Relaxed structures from a DFT study of a free-standing (111) film of 5 cation layers cut from cubic (Fm-3m) ZrO2; bare

They can include metastable forms, forms that only their symmetry keeps from distorting, and reference structures, such as a clean host or a free molecule. Many lattices were held, and may come from another functional. Learned potentials proposed many of the starting structures, and made any amorphous part.

A film (40 O and 20 Zr atoms), relaxed in r2SCAN+rVV10:
60
Lattice="7.1838 0 0 3.5919 6.2214 0 0 0 27.6" pbc="T T F"
O 1.999 1.153 7.009
O 7.388 4.263 7.008
O 5.34 1.035 7.198
O 3.545 4.146 7.199
Zr 3.611 2.104 7.85
Zr 7.242 2.156 7.936
Zr 8.998 5.215 7.85
Zr 5.445 5.266 7.936
O 0.213 0.157 8.542
O 5.602 3.268 8.542
O 8.898 3.077 8.759
O 7.102 6.186 8.759
O 3.771 2.194 9.946
O 9.158 5.305 9.947
O 7.058 2.032 10.179
O 5.262 5.143 10.179
Zr 3.614 0.04 10.828
Zr 7.192 0.036 10.812
Zr 5.397 3.147 10.812
Zr 9.001 3.151 10.829
O 1.961 1.16 11.44
O 7.348 4.27 11.44
O 5.25 0.98 11.696
O 3.454 4.09 11.696
O 0.146 0.108 12.915
O 5.534 3.219 12.915
O 8.799 3.034 13.186
O 7.003 6.145 13.186
Zr 1.766 1.047 13.804
Zr 5.361 1.051 13.791
Zr 3.565 4.161 13.791
Zr 7.154 4.158 13.804
O 3.714 2.175 14.409
O 9.103 5.286 14.409
O 6.984 1.982 14.681
O 5.188 5.093 14.681
O 1.883 1.107 15.9
O 7.271 4.218 15.9
O 5.162 0.942 16.156
O 3.366 4.052 16.156
Zr 3.51 2.063 16.768
Zr 7.107 2.077 16.783
Zr 5.311 5.188 16.783
Zr 8.897 5.173 16.768
O 0.058 0.08 17.415
O 5.446 3.191 17.415
O 8.754 2.991 17.65
O 6.958 6.103 17.65
O 3.634 2.099 18.838
O 9.022 5.209 18.837
O 6.896 1.961 19.054
O 5.1 5.072 19.054
Zr 7.03 0.002 19.661
Zr 5.235 3.113 19.661
Zr 8.906 3.093 19.746
Zr 7.109 6.204 19.746
O 1.781 1.064 20.398
O 7.169 4.174 20.398
O 5.161 0.873 20.592
O 3.365 3.984 20.592

A film (40 O and 20 Zr atoms), relaxed in r2SCAN+rVV10 with its symmetry held:
60
Lattice="7.1838 0 0 3.5919 6.2214 0 0 0 27.2" pbc="T T F"
O 1.796 1.037 6.992
O 5.388 1.037 6.992
O 3.592 4.148 6.992
O 7.184 4.148 6.992
Zr 3.592 2.074 7.779
Zr 7.184 2.074 7.779
Zr 5.388 5.184 7.779
Zr 8.98 5.184 7.779
O 0 0 8.514
O 3.592 0 8.514
O 1.796 3.111 8.514
O 5.388 3.111 8.514
O 3.592 2.074 9.921
O 7.184 2.074 9.921
O 5.388 5.184 9.921
O 8.98 5.184 9.921
Zr 0 0 10.662
Zr 3.592 0 10.662
Zr 1.796 3.111 10.662
Zr 5.388 3.111 10.662
O 1.796 1.037 11.394
O 5.388 1.037 11.394
O 3.592 4.148 11.394
O 7.184 4.148 11.394
O 0 0 12.869
O 3.592 0 12.869
O 1.796 3.111 12.869
O 5.388 3.111 12.869
Zr 1.796 1.037 13.6
Zr 5.388 1.037 13.6
Zr 3.592 4.148 13.6
Zr 7.184 4.148 13.6
O 3.592 2.074 14.331
O 7.184 2.074 14.331
O 5.388 5.184 14.331
O 8.98 5.184 14.331
O 1.796 1.037 15.806
O 5.388 1.037 15.806
O 3.592 4.148 15.806
O 7.184 4.148 15.806
Zr 3.592 2.074 16.538
Zr 7.184 2.074 16.538
Zr 5.388 5.184 16.538
Zr 8.98 5.184 16.538
O 0 0 17.279
O 3.592 0 17.279
O 1.796 3.111 17.279
O 5.388 3.111 17.279
O 3.592 2.074 18.686
O 7.184 2.074 18.686
O 5.388 5.184 18.686
O 8.98 5.184 18.686
Zr 0 0 19.421
Zr 3.592 0 19.421
Zr 1.796 3.111 19.421
Zr 5.388 3.111 19.421
O 1.796 1.037 20.208
O 5.388 1.037 20.208
O 3.592 4.148 20.208
O 7.184 4.148 20.208

A film (40 O and 20 Zr atoms), relaxed in r2SCAN+rVV10:
60
Lattice="7.1838 0 0 3.5919 6.2214 0 0 0 27.6" pbc="T T F"
O 1.993 1.214 7.006
O 7.381 4.324 7.007
O 5.37 1.029 7.204
O 3.574 4.14 7.204
Zr 3.632 2.111 7.854
Zr 7.303 2.094 7.937
Zr 5.506 5.204 7.937
Zr 9.02 5.222 7.853
O 0.256 0.133 8.545
O 5.644 3.243 8.545
O 8.908 3.099 8.763
O 7.111 6.21 8.762
O 3.788 2.206 9.949
O 9.176 5.318 9.949
O 7.094 2.012 10.184
O 5.298 5.122 10.183
Zr 0.045 0.016 10.815
Zr 3.643 0.029 10.833
Zr 1.847 3.14 10.833
Zr 5.433 3.126 10.815
O 1.991 1.149 11.445
O 7.378 4.26 11.444
O 5.272 0.98 11.7
O 3.476 4.091 11.7
O 0.171 0.103 12.918
O 5.559 3.214 12.919
O 8.826 3.024 13.19
O 7.031 6.134 13.19
Zr 1.793 1.036 13.807
Zr 5.388 1.041 13.796
Zr 7.181 4.147 13.807
Zr 3.592 4.152 13.796
O 3.741 2.165 14.412
O 9.13 5.275 14.413
O 7.009 1.975 14.684
O 5.213 5.087 14.683
O 1.907 1.098 15.903
O 7.295 4.209 15.902
O 5.19 0.929 16.158
O 3.394 4.04 16.158
Zr 3.537 2.049 16.769
Zr 7.136 2.061 16.787
Zr 5.34 5.172 16.787
Zr 8.925 5.16 16.769
O 0.087 0.065 17.419
O 5.475 3.176 17.419
O 8.779 2.984 17.653
O 6.983 6.095 17.653
O 3.658 2.093 18.84
O 9.045 5.203 18.839
O 6.926 1.944 19.056
O 5.13 5.054 19.056
Zr 5.269 3.089 19.663
Zr 8.935 3.08 19.748
Zr 7.139 6.191 19.748
Zr 10.656 6.199 19.664
O 1.81 1.05 20.398
O 7.198 4.16 20.398
O 5.184 0.872 20.594
O 3.387 3.984 20.594
